Relaxed structures from a DFT study of HCOOH adsorbed on Cu(111)

They can include metastable forms and reference structures, such as a clean host or a free molecule. Learned potentials proposed many of the starting structures, and made any amorphous part.

A slab (CCu64H2O2), relaxed in rev-vdW-DF2 with the first 32 atoms held:
69
Lattice="10.2041 0 0 -5.102 8.837 0 0 0 25" pbc="T T F"
Cu 1.276 0.736 6
Cu 3.826 0.736 6
Cu 6.378 0.736 6
Cu 8.929 0.736 6
Cu 0 2.946 6
Cu 2.551 2.946 6
Cu 5.102 2.946 6
Cu 7.653 2.946 6
Cu -1.276 5.155 6
Cu 1.275 5.155 6
Cu 3.826 5.155 6
Cu 6.378 5.155 6
Cu -2.551 7.364 6
Cu 0 7.364 6
Cu 2.551 7.364 6
Cu 5.102 7.364 6
Cu 0 0 8.083
Cu 2.551 0 8.083
Cu 5.102 0 8.083
Cu 7.653 0 8.083
Cu -1.276 2.209 8.083
Cu 1.275 2.209 8.083
Cu 3.826 2.209 8.083
Cu 6.378 2.209 8.083
Cu -2.551 4.418 8.083
Cu 0 4.418 8.083
Cu 2.551 4.418 8.083
Cu 5.102 4.418 8.083
Cu -3.827 6.628 8.083
Cu -1.276 6.628 8.083
Cu 1.276 6.628 8.083
Cu 3.826 6.628 8.083
Cu 2.518 1.491 10.145
Cu 5.069 1.493 10.149
Cu 7.617 1.491 10.135
Cu 3.793 3.703 10.143
Cu 6.342 3.704 10.138
Cu -2.587 5.91 10.142
Cu -0.034 5.911 10.145
Cu 2.519 5.911 10.144
Cu 5.068 5.911 10.147
Cu -3.861 8.119 10.143
Cu -1.31 8.12 10.147
Cu 3.794 8.116 10.14
Cu -0.033 1.51 10.173
Cu -1.294 3.695 10.173
Cu 1.227 3.694 10.179
Cu 1.242 8.121 10.15
Cu 1.245 0.743 12.192
Cu 8.871 0.747 12.181
Cu 3.791 0.757 12.208
Cu 6.337 0.762 12.216
Cu 2.532 2.965 12.19
Cu 5.063 2.971 12.211
Cu 7.59 2.963 12.182
Cu -1.326 5.198 12.192
Cu 1.241 5.2 12.19
Cu 3.788 5.18 12.206
Cu 6.336 5.178 12.204
Cu -2.593 7.387 12.21
Cu -0.041 7.394 12.211
Cu 2.511 7.389 12.213
Cu 5.061 7.387 12.207
Cu -0.05 2.963 12.34
H 8.29 1.888 14.267
O 0.153 3.09 14.482
O 8.499 2.016 15.245
C -0.572 2.676 15.381
H -0.32 2.831 16.445

A slab (CCu64H2O2), relaxed in rev-vdW-DF2 with the first 32 atoms held:
69
Lattice="10.2041 0 0 -5.102 8.837 0 0 0 25" pbc="T T F"
Cu 1.276 0.736 6
Cu 3.826 0.736 6
Cu 6.378 0.736 6
Cu 8.929 0.736 6
Cu 0 2.946 6
Cu 2.551 2.946 6
Cu 5.102 2.946 6
Cu 7.653 2.946 6
Cu -1.276 5.155 6
Cu 1.275 5.155 6
Cu 3.826 5.155 6
Cu 6.378 5.155 6
Cu -2.551 7.364 6
Cu 0 7.364 6
Cu 2.551 7.364 6
Cu 5.102 7.364 6
Cu 0 0 8.083
Cu 2.551 0 8.083
Cu 5.102 0 8.083
Cu 7.653 0 8.083
Cu -1.276 2.209 8.083
Cu 1.275 2.209 8.083
Cu 3.826 2.209 8.083
Cu 6.378 2.209 8.083
Cu -2.551 4.418 8.083
Cu 0 4.418 8.083
Cu 2.551 4.418 8.083
Cu 5.102 4.418 8.083
Cu -3.827 6.628 8.083
Cu -1.276 6.628 8.083
Cu 1.276 6.628 8.083
Cu 3.826 6.628 8.083
Cu -0.033 1.494 10.143
Cu 2.518 1.494 10.142
Cu -1.305 3.703 10.14
Cu 1.242 3.701 10.147
Cu 3.79 3.701 10.138
Cu 6.344 3.704 10.135
Cu -0.032 5.909 10.144
Cu 2.517 5.91 10.143
Cu 5.069 5.91 10.149
Cu -3.86 8.121 10.147
Cu -1.31 8.12 10.145
Cu 3.794 8.12 10.145
Cu 5.082 1.483 10.173
Cu 7.605 1.483 10.172
Cu -2.585 5.911 10.15
Cu 1.241 8.137 10.179
Cu 1.235 0.761 12.21
Cu 3.766 0.758 12.193
Cu 8.909 0.759 12.192
Cu -0.04 2.97 12.207
Cu 2.511 2.97 12.204
Cu 5.057 2.991 12.184
Cu 7.617 2.99 12.18
Cu -1.316 5.177 12.213
Cu 1.235 5.176 12.206
Cu 3.786 5.176 12.211
Cu 6.336 5.177 12.216
Cu -2.596 7.385 12.211
Cu -0.056 7.372 12.19
Cu 2.526 7.37 12.19
Cu 5.067 7.384 12.208
Cu 6.339 0.771 12.34
H 6.359 2.923 14.264
O 6.345 0.532 14.482
O 6.364 2.679 15.243
C 6.358 1.368 15.38
H 6.365 1.073 16.444

A slab (CCu64H2O2), relaxed in rev-vdW-DF2 with the first 32 atoms held:
69
Lattice="10.2041 0 0 -5.102 8.837 0 0 0 25" pbc="T T F"
Cu 1.276 0.736 6
Cu 3.826 0.736 6
Cu 6.378 0.736 6
Cu 8.929 0.736 6
Cu 0 2.946 6
Cu 2.551 2.946 6
Cu 5.102 2.946 6
Cu 7.653 2.946 6
Cu -1.276 5.155 6
Cu 1.275 5.155 6
Cu 3.826 5.155 6
Cu 6.378 5.155 6
Cu -2.551 7.364 6
Cu 0 7.364 6
Cu 2.551 7.364 6
Cu 5.102 7.364 6
Cu 0 0 8.083
Cu 2.551 0 8.083
Cu 5.102 0 8.083
Cu 7.653 0 8.083
Cu -1.276 2.209 8.083
Cu 1.275 2.209 8.083
Cu 3.826 2.209 8.083
Cu 6.378 2.209 8.083
Cu -2.551 4.418 8.083
Cu 0 4.418 8.083
Cu 2.551 4.418 8.083
Cu 5.102 4.418 8.083
Cu -3.827 6.628 8.083
Cu -1.276 6.628 8.083
Cu 1.276 6.628 8.083
Cu 3.826 6.628 8.083
Cu -0.035 1.492 10.14
Cu 5.07 1.491 10.145
Cu 7.62 1.492 10.149
Cu -1.31 3.704 10.141
Cu 6.345 3.702 10.144
Cu -2.584 5.91 10.148
Cu -0.035 5.91 10.143
Cu 2.518 5.911 10.146
Cu 5.071 5.91 10.145
Cu -3.859 8.115 10.141
Cu -1.309 8.118 10.143
Cu 1.242 8.119 10.148
Cu 2.518 1.506 10.168
Cu 1.254 3.696 10.169
Cu 3.782 3.696 10.172
Cu 3.793 8.12 10.15
Cu 1.223 0.745 12.183
Cu 3.796 0.745 12.194
Cu 6.341 0.757 12.21
Cu 8.887 0.759 12.214
Cu -0.059 2.965 12.188
Cu 5.082 2.966 12.194
Cu 7.615 2.97 12.212
Cu -1.316 5.178 12.208
Cu 1.228 5.194 12.196
Cu 3.794 5.195 12.194
Cu 6.34 5.179 12.208
Cu -2.591 7.386 12.209
Cu -0.041 7.387 12.211
Cu 2.51 7.391 12.212
Cu 5.063 7.388 12.213
Cu 2.51 2.967 12.305
O 2.599 3.019 14.574
H 0.965 1.838 14.992
C 1.825 2.448 15.322
O 1.919 2.487 16.654
H 2.698 3.039 16.881

A slab (CCu64H2O2), relaxed in rev-vdW-DF2 with the first 32 atoms held:
69
Lattice="10.2041 0 0 -5.102 8.837 0 0 0 25" pbc="T T F"
Cu 1.276 0.736 6
Cu 3.826 0.736 6
Cu 6.378 0.736 6
Cu 8.929 0.736 6
Cu 0 2.946 6
Cu 2.551 2.946 6
Cu 5.102 2.946 6
Cu 7.653 2.946 6
Cu -1.276 5.155 6
Cu 1.275 5.155 6
Cu 3.826 5.155 6
Cu 6.378 5.155 6
Cu -2.551 7.364 6
Cu 0 7.364 6
Cu 2.551 7.364 6
Cu 5.102 7.364 6
Cu 0 0 8.083
Cu 2.551 0 8.083
Cu 5.102 0 8.083
Cu 7.653 0 8.083
Cu -1.276 2.209 8.083
Cu 1.275 2.209 8.083
Cu 3.826 2.209 8.083
Cu 6.378 2.209 8.083
Cu -2.551 4.418 8.083
Cu 0 4.418 8.083
Cu 2.551 4.418 8.083
Cu 5.102 4.418 8.083
Cu -3.827 6.628 8.083
Cu -1.276 6.628 8.083
Cu 1.276 6.628 8.083
Cu 3.826 6.628 8.083
Cu -0.034 1.493 10.148
Cu 2.515 1.491 10.143
Cu 5.069 1.492 10.146
Cu 7.622 1.492 10.143
Cu -1.308 3.697 10.138
Cu 1.241 3.698 10.136
Cu 3.792 3.701 10.148
Cu -2.586 5.911 10.143
Cu 2.52 5.911 10.141
Cu 5.068 5.912 10.149
Cu -3.86 8.122 10.143
Cu 3.794 8.122 10.142
Cu 6.345 3.702 10.15
Cu -0.034 5.93 10.166
Cu -1.295 8.112 10.179
Cu 1.228 8.112 10.178
Cu 1.232 0.762 12.205
Cu 3.777 0.781 12.19
Cu 6.347 0.779 12.189
Cu 8.891 0.761 12.207
Cu -0.04 2.972 12.213
Cu 2.508 2.97 12.21
Cu 5.061 2.974 12.21
Cu 7.615 2.97 12.212
Cu -1.324 5.161 12.182
Cu 1.245 5.16 12.181
Cu 3.788 5.177 12.209
Cu 6.335 5.177 12.21
Cu -2.612 7.382 12.194
Cu 2.532 7.383 12.193
Cu 5.061 7.389 12.211
Cu -0.039 7.375 12.339
H -0.025 5.239 14.268
O -0.036 7.629 14.481
O -0.02 5.484 15.246
C -0.024 6.795 15.381
H -0.016 7.092 16.444

A slab (CCu64H2O2), relaxed in rev-vdW-DF2 with the first 32 atoms held:
69
Lattice="10.2041 0 0 -5.102 8.837 0 0 0 25" pbc="T T F"
Cu 1.276 0.736 6
Cu 3.826 0.736 6
Cu 6.378 0.736 6
Cu 8.929 0.736 6
Cu 0 2.946 6
Cu 2.551 2.946 6
Cu 5.102 2.946 6
Cu 7.653 2.946 6
Cu -1.276 5.155 6
Cu 1.275 5.155 6
Cu 3.826 5.155 6
Cu 6.378 5.155 6
Cu -2.551 7.364 6
Cu 0 7.364 6
Cu 2.551 7.364 6
Cu 5.102 7.364 6
Cu 0 0 8.083
Cu 2.551 0 8.083
Cu 5.102 0 8.083
Cu 7.653 0 8.083
Cu -1.276 2.209 8.083
Cu 1.275 2.209 8.083
Cu 3.826 2.209 8.083
Cu 6.378 2.209 8.083
Cu -2.551 4.418 8.083
Cu 0 4.418 8.083
Cu 2.551 4.418 8.083
Cu 5.102 4.418 8.083
Cu -3.827 6.628 8.083
Cu -1.276 6.628 8.083
Cu 1.276 6.628 8.083
Cu 3.826 6.628 8.083
Cu -0.034 1.492 10.145
Cu 2.519 1.492 10.144
Cu 5.069 1.492 10.147
Cu 7.618 1.491 10.142
Cu -1.309 3.7 10.147
Cu 3.794 3.697 10.14
Cu 6.343 3.7 10.143
Cu -2.584 5.91 10.145
Cu -0.033 5.911 10.149
Cu 2.515 5.91 10.135
Cu -1.308 8.121 10.143
Cu 1.241 8.122 10.138
Cu 1.242 3.702 10.15
Cu 5.069 5.928 10.172
Cu -3.875 8.112 10.179
Cu 3.808 8.113 10.174
Cu 1.242 0.78 12.19
Cu 3.789 0.76 12.206
Cu 6.337 0.758 12.204
Cu 8.88 0.777 12.193
Cu -0.041 2.974 12.211
Cu 2.512 2.969 12.213
Cu 5.061 2.967 12.206
Cu 7.612 2.968 12.21
Cu -1.31 5.175 12.208
Cu 1.236 5.18 12.216
Cu 3.77 5.164 12.179
Cu 6.348 5.16 12.191
Cu -2.569 7.383 12.19
Cu -0.038 7.388 12.211
Cu 2.49 7.38 12.184
Cu 5.053 7.38 12.34
H 3.204 6.282 14.266
O 5.268 7.488 14.483
O 3.42 6.395 15.244
C 4.553 7.055 15.381
H 4.816 7.191 16.445
